Relaxed structures: CuAl2Se3I

Hydrostatic pressure was applied to CuAl2Se3I. The atoms and the lattice relaxed at each pressure.

CuAl2Se3I (Cm), relaxed in LDA (CP2K):
{"group": "Cm", "cell": {"a": 12.964, "b": 3.85, "c": 6.866, "beta": 99.51}, "sites": [["Al", "2a", 0.0088, 0.5, 0.4968], ["Al", "2a", 0.2622, 0, 0.7369], ["Cu", "2a", 0.0001, 0, 0.0016], ["I", "2a", 0.2039, 0, 0.0691], ["Se", "2a", 0.1993, 0.5, 0.5372], ["Se", "2a", 0.4439, 0.5, 0.3125], ["Se", "2a", 0.4477, 0, 0.8092]]}

CuAl2Se3I (Cm), at 2 GPa, relaxed in r2SCAN (our DFT code):
{"group": "Cm", "cell": {"a": 12.982, "b": 3.857, "c": 6.898, "beta": 99.48}, "sites": [["Al", "2a", 0.0082, 0.5, 0.4957], ["Al", "2a", 0.2616, 0, 0.7374], ["Cu", "2a", 0.0012, 0, 0.0016], ["I", "2a", 0.2045, 0, 0.0685], ["Se", "2a", 0.1984, 0.5, 0.5414], ["Se", "2a", 0.4453, 0.5, 0.3134], ["Se", "2a", 0.4468, 0, 0.8054]]}

CuAl2Se3I (Cm), at 2 GPa, relaxed in PBEsol (our DFT code):
{"group": "Cm", "cell": {"a": 12.845, "b": 3.833, "c": 6.814, "beta": 99.62}, "sites": [["Al", "2a", 0.008, 0.5, 0.4948], ["Al", "2a", 0.2617, 0, 0.7368], ["Cu", "2a", 0.0025, 0, 0.0047], ["I", "2a", 0.2051, 0, 0.0732], ["Se", "2a", 0.1998, 0.5, 0.5327], ["Se", "2a", 0.4398, 0.5, 0.3104], ["Se", "2a", 0.449, 0, 0.8108]]}

CuAl2Se3I (Cm), at 2 GPa, relaxed in LDA (CP2K):
{"group": "Cm", "cell": {"a": 12.771, "b": 3.81, "c": 6.774, "beta": 99.65}, "sites": [["Al", "2a", 0.0082, 0.5, 0.4953], ["Al", "2a", 0.2622, 0, 0.7361], ["Cu", "2a", 0.0012, 0, 0.0046], ["I", "2a", 0.2058, 0, 0.0733], ["Se", "2a", 0.1999, 0.5, 0.532], ["Se", "2a", 0.4395, 0.5, 0.3117], ["Se", "2a", 0.4491, 0, 0.8105]]}

CuAl2Se3I (Cm), at 4 GPa, relaxed in r2SCAN (our DFT code):
{"group": "Cm", "cell": {"a": 12.815, "b": 3.82, "c": 6.812, "beta": 99.59}, "sites": [["Al", "2a", 0.0078, 0.5, 0.4943], ["Al", "2a", 0.2615, 0, 0.7369], ["Cu", "2a", 0.0022, 0, 0.0039], ["I", "2a", 0.2058, 0, 0.0722], ["Se", "2a", 0.1989, 0.5, 0.5369], ["Se", "2a", 0.4417, 0.5, 0.3123], ["Se", "2a", 0.4479, 0, 0.8068]]}

CuAl2Se3I (Cm), at 4 GPa, relaxed in PBEsol (our DFT code):
{"group": "Cm", "cell": {"a": 12.677, "b": 3.795, "c": 6.732, "beta": 99.72}, "sites": [["Al", "2a", 0.0077, 0.5, 0.4937], ["Al", "2a", 0.2616, 0, 0.7358], ["Cu", "2a", 0.0034, 0, 0.0079], ["I", "2a", 0.2066, 0, 0.0765], ["Se", "2a", 0.2004, 0.5, 0.5275], ["Se", "2a", 0.436, 0.5, 0.31], ["Se", "2a", 0.4501, 0, 0.8121]]}

CuAl2Se3I (Cm), at 4 GPa, relaxed in LDA (CP2K):
{"group": "Cm", "cell": {"a": 12.614, "b": 3.775, "c": 6.7, "beta": 99.73}, "sites": [["Al", "2a", 0.008, 0.5, 0.4943], ["Al", "2a", 0.2621, 0, 0.7352], ["Cu", "2a", 0.0019, 0, 0.0074], ["I", "2a", 0.2072, 0, 0.076], ["Se", "2a", 0.2005, 0.5, 0.5275], ["Se", "2a", 0.4362, 0.5, 0.3115], ["Se", "2a", 0.4501, 0, 0.8115]]}

CuAl2Se3I (Cm), at 8 GPa, relaxed in r2SCAN (our DFT code):
{"group": "Cm", "cell": {"a": 12.555, "b": 3.757, "c": 6.677, "beta": 99.71}, "sites": [["Al", "2a", 0.0076, 0.5, 0.4927], ["Al", "2a", 0.2613, 0, 0.7357], ["Cu", "2a", 0.0037, 0, 0.0083], ["I", "2a", 0.2077, 0, 0.0769], ["Se", "2a", 0.1998, 0.5, 0.5294], ["Se", "2a", 0.4363, 0.5, 0.3114], ["Se", "2a", 0.4495, 0, 0.809]]}

CuAl2Se3I (Cm), at 8 GPa, relaxed in PBEsol (our DFT code):
{"group": "Cm", "cell": {"a": 12.427, "b": 3.73, "c": 6.606, "beta": 99.89}, "sites": [["Al", "2a", 0.0078, 0.5, 0.493], ["Al", "2a", 0.2613, 0, 0.7333], ["Cu", "2a", 0.0046, 0, 0.0141], ["I", "2a", 0.2086, 0, 0.0797], ["Se", "2a", 0.2013, 0.5, 0.5185], ["Se", "2a", 0.4307, 0.5, 0.3105], ["Se", "2a", 0.4517, 0, 0.8145]]}

CuAl2Se3I (Cm), at 8 GPa, relaxed in LDA (CP2K):
{"group": "Cm", "cell": {"a": 12.378, "b": 3.712, "c": 6.581, "beta": 99.91}, "sites": [["Al", "2a", 0.008, 0.5, 0.4938], ["Al", "2a", 0.262, 0, 0.7326], ["Cu", "2a", 0.0029, 0, 0.0133], ["I", "2a", 0.2089, 0, 0.0785], ["Se", "2a", 0.2012, 0.5, 0.5192], ["Se", "2a", 0.4313, 0.5, 0.3124], ["Se", "2a", 0.4516, 0, 0.8137]]}
